Relaxed structures from a DFT study of the reaction O-H* + SiH2(NEt2)2 → O-SiH2(NEt2)* + HNEt2 (first ligand exchange) on hydroxylated monoclinic HfO2(-111), with 2.3 terminal OH and 2.3 bridging OH per nm²

They can include metastable forms and reference structures, such as a clean host or a free molecule. Learned potentials proposed many of the starting structures, and made any amorphous part.

A slab (C8H34Hf36N2O78Si), relaxed in r2SCAN+rVV10 with the first 45 atoms held:
159
Lattice="11.8704 0 0 -4.9449 11.0328 0 0 0 30" pbc="T T F"
H 5.751 0.775 6.004
H 0.148 4.439 6
H 6.411 8.122 6.001
O 6.536 0.742 6.556
O 0.933 4.409 6.553
O 7.196 8.091 6.554
H 7.313 2.317 6.789
H 1.708 5.995 6.787
H -3.897 9.674 6.787
O 7.827 3.063 7.194
O 2.221 6.74 7.193
O -3.384 10.418 7.194
O 10.59 0.437 7.717
O 4.985 4.115 7.717
O -0.62 7.793 7.717
O 4.18 0.523 7.891
O -1.425 4.201 7.891
O 4.84 7.878 7.891
O 1.743 1.992 8.309
Hf 9.5 2.307 8.263
O 8.008 5.67 8.308
Hf 3.895 5.984 8.263
O 2.403 9.348 8.307
Hf -1.71 9.662 8.263
Hf 6.26 0.164 8.485
O 8.253 0.694 8.528
Hf 3.756 2.563 8.468
Hf 0.655 3.841 8.484
O 2.648 4.372 8.528
Hf -1.849 6.241 8.467
Hf 6.92 7.519 8.484
O -2.957 8.05 8.527
Hf 4.416 9.918 8.467
Hf 0.508 0.409 8.787
Hf 6.774 4.087 8.787
Hf 1.168 7.764 8.787
O 5.817 2.115 9.188
O 0.213 5.793 9.187
O 6.478 9.47 9.187
O -0.555 2.245 9.378
O 5.71 5.923 9.378
O 0.105 9.6 9.378
O 8.502 3.201 9.729
O 2.897 6.879 9.728
O -2.708 10.556 9.728
O 3.701 2.771 10.433
O -1.904 6.454 10.434
O 4.361 10.123 10.433
O 6.614 0.145 10.786
O 1.01 3.829 10.786
O 7.276 7.506 10.792
O 0.202 0.296 10.94
O 6.473 3.982 10.945
O 0.864 7.656 10.937
Hf 5.493 1.978 11.294
Hf -0.115 5.657 11.293
Hf 6.154 9.328 11.291
Hf -0.267 2.278 11.543
Hf 0.389 9.631 11.545
O 4.222 0.413 11.608
O -1.383 4.091 11.6
Hf 5.999 5.962 11.576
O 4.885 7.765 11.602
O 9.63 1.673 11.691
O 4.027 5.36 11.696
O -1.589 9.039 11.684
Hf -2.701 10.85 11.749
Hf 8.512 3.497 11.751
Hf 2.913 7.175 11.754
Hf 8.36 0.113 11.982
Hf 2.757 3.797 11.98
Hf -2.853 7.475 11.996
O 1.773 1.792 12.346
O 8.047 5.476 12.354
O 2.427 9.146 12.354
O 7.236 1.951 12.5
O 1.636 5.636 12.502
O -3.984 9.308 12.518
O 4.55 2.997 12.843
O -1.059 6.682 12.842
O 5.197 10.306 12.857
O -0.271 2.565 13.564
O 6.016 6.265 13.606
O 0.386 9.906 13.575
O 8.808 3.52 13.916
O 3.218 7.212 13.939
O -2.393 10.883 13.923
O 2.421 3.654 14.069
O -3.175 7.356 14.107
O 3.083 11.025 14.073
Hf 1.475 1.697 14.499
Hf 7.745 5.361 14.508
Hf 2.128 9.036 14.505
O 0 5.065 14.72
O 5.603 1.385 14.752
Hf 7.592 1.928 14.795
Hf 4.496 3.211 14.804
Hf 1.993 5.603 14.785
Hf -1.103 6.88 14.805
Hf -3.596 9.321 14.809
Hf 5.151 10.585 14.808
O 0.22 0.131 14.881
Hf -1.252 3.475 15.031
O 6.514 3.76 14.996
O 0.91 7.447 14.995
O 6.289 8.777 14.973
Hf -0.591 10.827 15.041
Hf 4.989 7.157 15.128
O 9.666 1.568 15.414
O 4.054 5.215 15.373
O -1.516 8.898 15.386
O 3.268 1.668 15.574
O -2.323 5.326 15.567
O 3.897 9.055 15.565
O 0.418 2.709 16.098
O 6.768 6.323 16.077
O 1.078 10.066 16.111
H 0.932 3.471 16.484
H 1.602 10.814 16.5
O 7.327 1.34 16.74
O 1.676 5.012 16.711
O -3.614 9.45 16.855
H 8.155 1.295 17.224
H 2.478 4.942 17.235
H 4.96 7.029 17.18
H -2.745 9.204 17.188
Si 6.428 6.465 17.705
H 4.72 8.919 17.703
H 7.138 8.737 17.775
H 6.209 10.94 18.056
H 7.273 3.92 18.187
H 3.934 4.135 18.191
H 7.834 6.215 18.169
H 3.74 5.886 18.375
N 6.531 8.248 18.499
N 5.675 5.219 18.631
C 5.287 9.056 18.621
H 9.549 0.043 18.8
C 4.251 5.011 18.787
C 5.554 10.537 18.835
H 5.872 3.153 18.878
C 6.502 4.047 18.954
H 4.682 8.636 19.428
H 8.233 7.659 19.538
C 7.375 8.303 19.731
H -4.122 9.324 19.836
H 6.015 10.753 19.8
H 2.698 4.696 20.25
C 3.785 4.798 20.222
C 7.174 4.106 20.319
H 7.867 4.949 20.36
H 7.743 3.191 20.505
H 4.215 3.892 20.652
H 6.195 6.874 20.833
H 4.069 5.643 20.853
C 6.653 7.852 20.984
H 6.447 4.227 21.124
H 5.881 8.556 21.296
H 7.37 7.768 21.802

A slab (C8H34Hf36N2O78Si), relaxed in r2SCAN+rVV10 with the first 45 atoms held:
159
Lattice="11.8704 0 0 -4.9449 11.0328 0 0 0 30" pbc="T T F"
H 5.751 0.775 6.004
H 0.148 4.439 6
H 6.411 8.122 6.001
O 6.536 0.742 6.556
O 0.933 4.409 6.553
O 7.196 8.091 6.554
H 7.313 2.317 6.789
H 1.708 5.995 6.787
H -3.897 9.674 6.787
O 7.827 3.063 7.194
O 2.221 6.74 7.193
O -3.384 10.418 7.194
O 10.59 0.437 7.717
O 4.985 4.115 7.717
O -0.62 7.793 7.717
O 4.18 0.523 7.891
O -1.425 4.201 7.891
O 4.84 7.878 7.891
O 1.743 1.992 8.309
Hf 9.5 2.307 8.263
O 8.008 5.67 8.308
Hf 3.895 5.984 8.263
O 2.403 9.348 8.307
Hf -1.71 9.662 8.263
Hf 6.26 0.164 8.485
O 8.253 0.694 8.528
Hf 3.756 2.563 8.468
Hf 0.655 3.841 8.484
O 2.648 4.372 8.528
Hf -1.849 6.241 8.467
Hf 6.92 7.519 8.484
O -2.957 8.05 8.527
Hf 4.416 9.918 8.467
Hf 0.508 0.409 8.787
Hf 6.774 4.087 8.787
Hf 1.168 7.764 8.787
O 5.817 2.115 9.188
O 0.213 5.793 9.187
O 6.478 9.47 9.187
O -0.555 2.245 9.378
O 5.71 5.923 9.378
O 0.105 9.6 9.378
O 8.502 3.201 9.729
O 2.897 6.879 9.728
O -2.708 10.556 9.728
O 3.702 2.771 10.432
O -1.903 6.456 10.435
O 4.361 10.122 10.433
O 6.614 0.145 10.787
O 1.011 3.831 10.786
O 7.276 7.507 10.793
O 0.202 0.296 10.94
O 6.472 3.983 10.946
O 0.864 7.655 10.937
Hf 5.493 1.979 11.295
Hf -0.115 5.658 11.293
Hf 6.154 9.328 11.291
Hf -0.267 2.279 11.541
Hf 0.389 9.631 11.545
O 4.222 0.413 11.607
O -1.383 4.092 11.596
Hf 6 5.963 11.582
O 4.885 7.765 11.6
O 9.631 1.673 11.693
Hf 8.512 3.498 11.749
O 4.028 5.36 11.702
O -1.59 9.039 11.685
Hf -2.7 10.852 11.748
Hf 2.914 7.176 11.755
Hf 8.36 0.112 11.981
Hf 2.759 3.796 11.979
Hf -2.853 7.474 11.996
O 1.772 1.793 12.344
O 8.048 5.477 12.352
O 2.426 9.145 12.355
O 7.236 1.951 12.497
O 1.636 5.637 12.505
O -3.983 9.308 12.519
O 4.547 2.993 12.845
O -1.059 6.683 12.845
O 5.193 10.3 12.859
O -0.269 2.571 13.56
O 6.022 6.276 13.613
O 0.385 9.905 13.576
O 8.809 3.523 13.912
O 3.219 7.217 13.944
O -2.391 10.885 13.919
O 2.424 3.655 14.067
O -3.178 7.354 14.111
O 3.078 11.025 14.07
Hf 1.473 1.698 14.497
Hf 7.742 5.359 14.508
Hf 2.129 9.036 14.507
O -0.002 5.067 14.722
O 5.6 1.387 14.758
Hf 7.591 1.929 14.783
Hf 4.492 3.214 14.809
Hf 1.994 5.604 14.78
Hf -1.103 6.879 14.807
Hf -3.595 9.325 14.794
Hf 5.147 10.584 14.81
O 0.218 0.13 14.87
Hf -1.253 3.475 15.028
O 6.51 3.756 14.962
O 0.912 7.444 15.01
O 6.297 8.773 14.978
Hf -0.592 10.83 15.04
Hf 4.99 7.17 15.145
O 9.662 1.568 15.405
O 4.048 5.226 15.392
O -1.516 8.897 15.384
O 3.263 1.669 15.574
O -2.326 5.326 15.568
O 3.895 9.066 15.567
O 0.41 2.7 16.094
O 6.726 6.248 16.104
O 1.076 10.07 16.115
H 0.931 3.468 16.471
H 1.6 10.819 16.5
O 7.329 1.368 16.739
O 1.683 4.946 16.687
O -3.601 9.471 16.844
H 8.166 1.314 17.209
H 2.488 4.863 17.203
H 5.069 7.271 17.166
H -2.729 9.207 17.155
H 6.036 10.81 17.494
H 6.661 3.939 17.642
Si 6.51 6.6 17.719
H 4.933 3.704 17.775
H 7.168 8.832 17.79
H 7.964 6.422 18.064
H 4.616 8.813 18.176
C 5.827 4.039 18.341
C 5.66 10.661 18.511
H 9.673 0.185 18.626
H 2.952 6.101 18.558
N 6.621 8.351 18.574
N 5.715 5.439 18.718
C 5.414 9.192 18.815
H 6.215 2.081 19.114
H 3.142 4.426 19.128
H 11.347 0.08 19.172
H -3.314 8.074 19.29
C 3.285 5.477 19.388
C 6.046 3.085 19.506
C 4.735 5.779 19.735
C 7.612 8.436 19.694
H 4.82 6.846 19.942
H 5.102 9.061 19.853
H -4.127 9.495 19.932
H 6.919 3.388 20.089
H 5.184 3.048 20.175
H 2.635 5.689 20.24
H 4.995 5.277 20.677
H 7.17 6.576 20.692
C 7.249 7.637 20.927
H 6.312 7.966 21.378
H 8.033 7.767 21.675

A slab (C8H34Hf36N2O78Si), relaxed in r2SCAN+rVV10 with the first 45 atoms held:
159
Lattice="11.8704 0 0 -4.9449 11.0328 0 0 0 30" pbc="T T F"
H 5.751 0.775 6.004
H 0.148 4.439 6
H 6.411 8.122 6.001
O 6.536 0.742 6.556
O 0.933 4.409 6.553
O 7.196 8.091 6.554
H 7.313 2.317 6.789
H 1.708 5.995 6.787
H -3.897 9.674 6.787
O 7.827 3.063 7.194
O 2.221 6.74 7.193
O -3.384 10.418 7.194
O 10.59 0.437 7.717
O 4.985 4.115 7.717
O -0.62 7.793 7.717
O 4.18 0.523 7.891
O -1.425 4.201 7.891
O 4.84 7.878 7.891
O 1.743 1.992 8.309
Hf 9.5 2.307 8.263
O 8.008 5.67 8.308
Hf 3.895 5.984 8.263
O 2.403 9.348 8.307
Hf -1.71 9.662 8.263
Hf 6.26 0.164 8.485
O 8.253 0.694 8.528
Hf 3.756 2.563 8.468
Hf 0.655 3.841 8.484
O 2.648 4.372 8.528
Hf -1.849 6.241 8.467
Hf 6.92 7.519 8.484
O -2.957 8.05 8.527
Hf 4.416 9.918 8.467
Hf 0.508 0.409 8.787
Hf 6.774 4.087 8.787
Hf 1.168 7.764 8.787
O 5.817 2.115 9.188
O 0.213 5.793 9.187
O 6.478 9.47 9.187
O -0.555 2.245 9.378
O 5.71 5.923 9.378
O 0.105 9.6 9.378
O 8.502 3.201 9.729
O 2.897 6.879 9.728
O -2.708 10.556 9.728
O 3.697 2.764 10.436
O -1.906 6.446 10.435
O 4.361 10.12 10.433
O 6.611 0.151 10.787
O 1.008 3.827 10.789
O 7.275 7.502 10.789
O 0.206 0.3 10.938
O 6.469 3.975 10.938
O 0.864 7.655 10.94
Hf 5.488 1.977 11.299
Hf -0.116 5.656 11.298
Hf 6.154 9.331 11.296
Hf -0.269 2.277 11.544
Hf 5.998 5.953 11.546
O 4.225 0.413 11.624
O -1.382 4.091 11.617
O 4.888 7.767 11.621
Hf 0.392 9.633 11.559
O 9.623 1.682 11.674
O 4.019 5.358 11.673
Hf 2.906 7.173 11.748
O -1.583 9.035 11.683
Hf 8.51 3.493 11.751
Hf -2.696 10.849 11.754
Hf 8.36 0.118 11.982
Hf 2.756 3.797 11.988
Hf -2.848 7.471 11.991
O 2.438 9.151 12.345
O 1.768 1.793 12.357
O 8.034 5.467 12.355
O 7.231 1.949 12.51
O 1.629 5.633 12.505
O -3.968 9.307 12.504
O 5.214 10.368 12.839
O 4.551 3.005 12.856
O -1.058 6.677 12.854
O -0.282 2.539 13.575
O 5.978 6.193 13.577
O 0.389 9.887 13.588
O 8.799 3.515 13.918
O 3.198 7.2 13.916
O -2.405 10.887 13.936
O 2.418 3.672 14.079
O -3.194 7.322 14.087
O 3.093 11.015 14.079
Hf 1.465 1.683 14.506
Hf 7.732 5.352 14.509
Hf 2.133 9.033 14.5
O 6.256 8.74 14.709
O 5.593 1.395 14.789
Hf 7.59 1.922 14.802
Hf 4.491 3.225 14.822
O -0.009 5.064 14.761
Hf 1.981 5.61 14.802
Hf -1.117 6.883 14.822
Hf -3.616 9.275 14.803
Hf 5.16 10.561 14.801
O 0.241 0.093 15.004
Hf -1.266 3.464 15.036
O 6.511 3.769 15.019
Hf 5.007 7.15 15.028
O 0.903 7.447 15.01
Hf -0.608 10.831 15.069
O 9.666 1.566 15.411
O 4.048 5.257 15.415
O -1.548 8.9 15.359
O 3.245 1.703 15.554
O -2.353 5.32 15.571
O 3.936 9.015 15.57
O 0.413 2.713 16.109
O 6.677 6.393 16.104
O 1.144 10.048 16.078
H 0.926 3.472 16.494
H 7.194 7.146 16.497
H 1.643 10.8 16.49
O 7.345 1.332 16.746
O 1.698 5.034 16.749
O 7.94 8.707 16.726
H -0.916 10.783 17.13
H 8.176 1.27 17.226
H 2.509 4.992 17.263
H 5.158 2.464 17.45
H -1.819 7.117 17.445
H -3.193 8.774 17.351
H 1.778 0.364 17.703
H 4.513 4.116 17.71
H -0.153 6.584 17.832
H -0.068 8.966 17.894
H 2.66 2.591 18.144
C 4.737 3.156 18.188
C -1.044 7.091 18.218
Si -1.874 10.972 18.274
C -0.69 8.506 18.664
C 3.495 2.561 18.852
H 5.537 3.348 18.905
N -1.859 9.37 18.891
H -1.44 6.472 19.025
N 3.638 1.177 19.298
H 6.457 1.328 19.281
H 7.324 9.825 19.28
H 1.041 10.671 19.275
H -0.085 8.455 19.582
H 3.203 3.183 19.708
H -3.047 7.91 19.802
C 6.01 0.542 19.888
C -2.713 8.935 19.997
C -3.933 9.819 20.183
C 4.606 0.911 20.361
H -3.651 10.849 20.419
H 6.66 0.347 20.745
H -2.124 8.901 20.928
H 4.217 0.097 20.984
H 4.645 1.798 21.003
H 7.33 9.444 21.007

A slab (C8H34Hf36N2O78Si), relaxed in r2SCAN+rVV10 with the first 45 atoms held:
159
Lattice="11.8704 0 0 -4.9449 11.0328 0 0 0 30" pbc="T T F"
H 5.751 0.775 6.004
H 0.148 4.439 6
H 6.411 8.122 6.001
O 6.536 0.742 6.556
O 0.933 4.409 6.553
O 7.196 8.091 6.554
H 7.313 2.317 6.789
H 1.708 5.995 6.787
H -3.897 9.674 6.787
O 7.827 3.063 7.194
O 2.221 6.74 7.193
O -3.384 10.418 7.194
O 10.59 0.437 7.717
O 4.985 4.115 7.717
O -0.62 7.793 7.717
O 4.18 0.523 7.891
O -1.425 4.201 7.891
O 4.84 7.878 7.891
O 1.743 1.992 8.309
Hf 9.5 2.307 8.263
O 8.008 5.67 8.308
Hf 3.895 5.984 8.263
O 2.403 9.348 8.307
Hf -1.71 9.662 8.263
Hf 6.26 0.164 8.485
O 8.253 0.694 8.528
Hf 3.756 2.563 8.468
Hf 0.655 3.841 8.484
O 2.648 4.372 8.528
Hf -1.849 6.241 8.467
Hf 6.92 7.519 8.484
O -2.957 8.05 8.527
Hf 4.416 9.918 8.467
Hf 0.508 0.409 8.787
Hf 6.774 4.087 8.787
Hf 1.168 7.764 8.787
O 5.817 2.116 9.188
O 0.213 5.793 9.187
O 6.478 9.47 9.187
O -0.556 2.245 9.378
O 5.71 5.923 9.378
O 0.104 9.6 9.378
O 8.502 3.201 9.728
O 2.897 6.879 9.728
O -2.708 10.556 9.728
O 3.7 2.763 10.435
O -1.909 6.438 10.433
O 4.357 10.117 10.434
O 6.614 0.151 10.787
O 1.004 3.827 10.796
O 7.274 7.5 10.786
O 0.203 0.303 10.942
O 6.471 3.973 10.939
O 0.866 7.654 10.937
Hf 5.493 1.977 11.296
Hf -0.118 5.655 11.298
Hf 6.154 9.332 11.293
Hf 5.996 5.952 11.539
Hf 0.391 9.631 11.542
O 4.225 0.415 11.618
Hf -0.275 2.283 11.585
O -1.383 4.089 11.619
O 4.887 7.767 11.617
O 9.622 1.677 11.679
O 4.018 5.359 11.668
Hf 2.908 7.174 11.748
O -1.586 9.038 11.67
Hf -2.703 10.853 11.747
Hf 8.52 3.489 11.759
Hf 8.362 0.113 11.981
Hf 2.756 3.796 11.978
Hf -2.844 7.476 11.983
O 1.768 1.798 12.349
O 8.032 5.464 12.354
O 2.43 9.147 12.352
O 7.239 1.95 12.518
O 1.631 5.631 12.51
O -3.976 9.31 12.497
O 4.559 3.01 12.844
O -1.051 6.685 12.842
O 5.212 10.36 12.843
O -0.302 2.532 13.622
O 5.971 6.195 13.575
O 0.379 9.886 13.569
O 3.206 7.198 13.917
O -2.412 10.871 13.914
O 8.817 3.516 13.953
O 2.433 3.659 14.072
O -3.191 7.348 14.067
O 3.088 11.006 14.076
Hf 1.459 1.678 14.491
Hf 7.721 5.348 14.486
Hf 2.127 9.034 14.507
O 5.599 1.387 14.737
O 6.248 8.737 14.735
Hf 7.597 1.913 14.793
Hf 4.495 3.202 14.806
O -0.019 5.062 14.77
Hf 1.98 5.597 14.78
Hf -1.117 6.909 14.818
Hf -3.627 9.281 14.798
Hf 5.153 10.56 14.806
O 0.236 0.086 15.014
O 6.512 3.756 15.037
Hf 5.001 7.138 15.036
O 0.914 7.444 14.979
Hf -0.603 10.821 15.026
Hf -1.264 3.493 15.182
O 9.654 1.544 15.438
O 4.05 5.243 15.417
O -1.559 8.929 15.409
O -2.379 5.384 15.524
O 3.271 1.659 15.561
O 3.917 9.015 15.582
O 0.517 2.7 16.069
O 6.683 6.381 16.1
O 1.055 10.041 16.09
H 1.031 3.457 16.459
H 7.199 7.14 16.485
H 1.578 10.816 16.467
O 7.293 1.188 16.708
O 1.721 4.992 16.733
O 7.953 8.691 16.73
H -0.515 6.505 16.88
H 8.11 0.997 17.175
H 2.551 4.948 17.217
H 8.324 4.427 17.349
H -3.119 8.62 17.261
H 11.053 1.401 17.589
H 8.735 2.747 17.613
N -1.522 4.078 17.797
C 8.9 3.755 17.986
Si -1.248 5.841 17.989
H 1.199 7.077 17.999
H -2.603 6.432 18.116
H 0.375 3.482 18.443
C 10.965 1.759 18.613
C -0.658 3.256 18.699
H -0.144 9.011 18.84
H 9.986 1.479 19.009
C 0.934 7.15 19.055
H -0.154 1.246 19.215
H 1.576 9.205 19.166
N -0.223 6.282 19.281
H 7.309 3.541 19.394
C 8.355 3.854 19.403
C 0.695 8.611 19.414
H 1.796 6.764 19.612
H -0.794 3.577 19.737
H 8.388 4.879 19.777
H 8.887 3.21 20.105
H 0.484 8.747 20.477
H -1.537 5.49 20.682
C -0.666 6.152 20.665
H -1.02 7.117 21.055
H 0.794 4.65 21.22
C 0.398 5.593 21.601
H 1.232 6.286 21.719
H -0.026 5.419 22.591

A slab (H12Hf36O78), relaxed in r2SCAN+rVV10 with the first 45 atoms held:
126
Lattice="11.8704 0 0 -4.9449 11.0328 0 0 0 30" pbc="T T F"
H 5.751 0.775 6.004
H 0.148 4.439 6
H 6.411 8.122 6.001
O 6.536 0.742 6.556
O 0.933 4.409 6.553
O 7.196 8.091 6.554
H 7.313 2.317 6.789
H 1.708 5.995 6.787
H -3.897 9.674 6.787
O 7.827 3.063 7.194
O 2.221 6.74 7.193
O -3.384 10.418 7.194
O 10.59 0.437 7.717
O 4.985 4.115 7.717
O -0.62 7.793 7.717
O 4.18 0.523 7.891
O -1.425 4.201 7.891
O 4.84 7.878 7.891
O 1.743 1.992 8.309
Hf 9.5 2.307 8.263
O 8.008 5.67 8.308
Hf 3.895 5.984 8.263
O 2.403 9.348 8.307
Hf -1.71 9.662 8.263
Hf 6.26 0.164 8.485
O 8.253 0.694 8.528
Hf 3.756 2.563 8.468
Hf 0.655 3.841 8.484
O 2.648 4.372 8.528
Hf -1.849 6.241 8.467
Hf 6.92 7.519 8.484
O -2.957 8.05 8.527
Hf 4.416 9.918 8.467
Hf 0.508 0.409 8.787
Hf 6.774 4.087 8.787
Hf 1.168 7.764 8.787
O 5.817 2.116 9.188
O 0.213 5.793 9.187
O 6.478 9.47 9.187
O -0.556 2.245 9.378
O 5.71 5.923 9.378
O 0.104 9.6 9.378
O 8.502 3.201 9.728
O 2.897 6.879 9.728
O -2.708 10.556 9.728
O 3.693 2.774 10.436
O -1.893 6.457 10.442
O 4.368 10.14 10.427
O 6.612 0.161 10.773
O 1.021 3.846 10.805
O 7.283 7.496 10.8
O 0.206 0.301 10.937
O 6.467 3.985 10.946
O 0.861 7.646 10.949
Hf 5.492 1.977 11.283
Hf -0.111 5.658 11.299
Hf 6.158 9.329 11.29
Hf -0.267 2.287 11.542
Hf 0.391 9.639 11.537
O 4.216 0.406 11.591
O -1.385 4.093 11.57
Hf 5.982 5.964 11.597
O 4.881 7.771 11.56
O 9.641 1.694 11.704
O 4.005 5.358 11.691
Hf 2.915 7.192 11.738
O -1.578 9.013 11.71
Hf 8.507 3.509 11.757
Hf -2.699 10.833 11.754
Hf 8.365 0.136 11.965
Hf 2.757 3.791 12.011
Hf -2.857 7.457 12.005
O 2.43 9.182 12.314
O 1.762 1.777 12.353
O 8.023 5.474 12.376
O 7.236 1.963 12.491
O -3.982 9.298 12.512
O 1.636 5.641 12.577
O 4.528 2.964 12.837
O 5.216 10.35 12.835
O -1.071 6.579 12.894
O -0.231 2.668 13.572
O 5.974 6.262 13.621
O 0.395 9.933 13.558
O 3.266 7.278 13.838
O 8.829 3.531 13.922
O -2.411 10.862 13.923
O 8.056 0.018 14.054
O 2.381 3.631 14.116
O -3.178 7.346 14.102
Hf 1.502 1.681 14.489
Hf 7.694 5.38 14.523
Hf 2.155 9.078 14.463
O 5.629 1.354 14.752
Hf 7.61 1.937 14.81
Hf 4.506 3.152 14.792
Hf 2.086 5.702 14.753
Hf -1.09 6.9 14.841
O 0.901 7.499 14.831
O 6.224 8.747 14.823
Hf -3.648 9.265 14.825
Hf 5.164 10.576 14.793
O 0.246 0.104 15.009
O 6.523 3.751 15.002
Hf -0.592 10.802 15.041
Hf -1.244 3.498 15.052
O 0.139 5.115 15.142
O 4.106 5.114 15.158
Hf 4.891 7.148 15.194
O 9.695 1.611 15.436
O -1.532 8.905 15.423
O -2.332 5.342 15.547
O 3.269 1.613 15.576
O 3.908 9.122 15.57
O 0.37 2.586 16.145
O 6.655 6.375 16.142
O 1.091 10.034 16.098
O 3.017 6.74 16.44
H 1.61 10.785 16.492
H 7.169 7.113 16.553
O 7.333 1.303 16.726
H 0.092 1.837 16.685
O -3.88 8.722 16.769
H 2.584 7.486 16.869
H 8.122 1.267 17.272
H -3.069 8.671 17.282

A slab (C4H23Hf36NO78Si), relaxed in r2SCAN+rVV10 with the first 45 atoms held:
143
Lattice="11.8704 0 0 -4.9449 11.0328 0 0 0 30" pbc="T T F"
H 5.751 0.775 6.004
H 0.148 4.439 6
H 6.411 8.122 6.001
O 6.536 0.742 6.556
O 0.933 4.409 6.553
O 7.196 8.091 6.554
H 7.313 2.317 6.789
H 1.708 5.995 6.787
H -3.897 9.674 6.787
O 7.827 3.063 7.194
O 2.221 6.74 7.193
O -3.384 10.418 7.194
O 10.59 0.437 7.717
O 4.985 4.115 7.717
O -0.62 7.793 7.717
O 4.18 0.523 7.891
O -1.425 4.201 7.891
O 4.84 7.878 7.891
O 1.743 1.992 8.309
Hf 9.5 2.307 8.263
O 8.008 5.67 8.308
Hf 3.895 5.984 8.263
O 2.403 9.348 8.307
Hf -1.71 9.662 8.263
Hf 6.26 0.164 8.485
O 8.253 0.694 8.528
Hf 3.756 2.563 8.468
Hf 0.655 3.841 8.484
O 2.648 4.372 8.528
Hf -1.849 6.241 8.467
Hf 6.92 7.519 8.484
O -2.957 8.05 8.527
Hf 4.416 9.918 8.467
Hf 0.508 0.409 8.787
Hf 6.774 4.087 8.787
Hf 1.168 7.764 8.787
O 5.817 2.115 9.188
O 0.213 5.793 9.187
O 6.478 9.47 9.187
O -0.555 2.245 9.378
O 5.71 5.923 9.378
O 0.105 9.6 9.378
O 8.502 3.201 9.729
O 2.897 6.879 9.728
O -2.708 10.556 9.728
O 3.701 2.768 10.433
O -1.906 6.445 10.433
O 4.361 10.12 10.436
O 6.613 0.148 10.793
O 1.008 3.828 10.783
O 7.276 7.507 10.792
O 0.207 0.297 10.94
O 6.468 3.974 10.936
O 0.863 7.66 10.946
Hf 5.494 1.975 11.292
Hf -0.11 5.654 11.292
Hf 6.15 9.332 11.292
Hf -0.269 2.278 11.541
Hf 5.997 5.954 11.545
O 4.221 0.415 11.601
O -1.382 4.087 11.608
O 4.887 7.769 11.616
Hf 0.387 9.641 11.593
O 9.625 1.675 11.678
Hf 8.511 3.489 11.75
O 4.022 5.361 11.677
O -1.587 9.037 11.7
Hf 2.902 7.177 11.751
Hf -2.688 10.859 11.751
Hf 8.358 0.115 11.988
Hf 2.757 3.801 11.977
Hf -2.844 7.462 11.985
O 1.77 1.802 12.343
O 8.031 5.461 12.347
O 2.431 9.151 12.358
O 7.231 1.949 12.511
O 1.631 5.633 12.497
O -3.969 9.311 12.515
O 4.557 3 12.843
O -1.064 6.659 12.845
O 5.215 10.348 12.85
O -0.277 2.539 13.571
O 5.985 6.213 13.578
O 0.394 9.947 13.617
O 8.806 3.515 13.916
O 3.2 7.2 13.918
O -2.402 10.923 13.941
O 2.427 3.677 14.065
O -3.21 7.306 14.076
O 3.098 11.021 14.083
Hf 1.473 1.699 14.492
Hf 7.743 5.35 14.501
Hf 2.109 9.046 14.506
O 0.001 5.055 14.745
Hf -3.61 9.29 14.726
O 5.596 1.401 14.83
Hf 7.592 1.921 14.807
Hf 4.505 3.228 14.8
Hf 1.988 5.606 14.802
Hf -1.109 6.869 14.808
O 6.272 8.747 14.788
Hf 5.156 10.565 14.809
O 0.247 0.093 14.996
Hf -1.258 3.462 15.038
O 6.516 3.774 15.009
Hf 5 7.148 15.032
O 0.903 7.443 15.004
O -1.525 8.896 15.19
Hf -0.636 10.85 15.188
O 9.683 1.566 15.406
O 4.064 5.256 15.417
O 3.26 1.728 15.548
O -2.346 5.321 15.573
O 3.926 9.019 15.565
O 0.421 2.709 16.105
O 6.685 6.38 16.109
O 1.131 10.058 16.112
H 0.938 3.466 16.492
H 7.217 7.093 16.514
H 1.662 10.797 16.508
O 7.394 1.318 16.744
O 1.715 4.997 16.731
O -3.643 8.733 16.72
H 1.492 0.293 17.137
H 8.227 1.276 17.22
H 2.519 4.953 17.254
H -1.248 7.75 17.363
Si -2.304 8.781 17.625
N -1.595 10.438 17.589
H 2.686 1.394 17.759
C 2.265 0.401 17.9
H 5.322 1.317 17.886
H 0.283 9.831 18.275
C -0.508 10.501 18.614
C 4.995 0.864 18.824
H -2.679 8.52 19.04
C 1.602 0.308 19.267
H 4.276 1.526 19.308
H 0.903 1.143 19.354
H -3.908 10.419 19.398
H 5.877 0.806 19.464
H -0.879 10.11 19.57
H 2.316 0.388 20.088
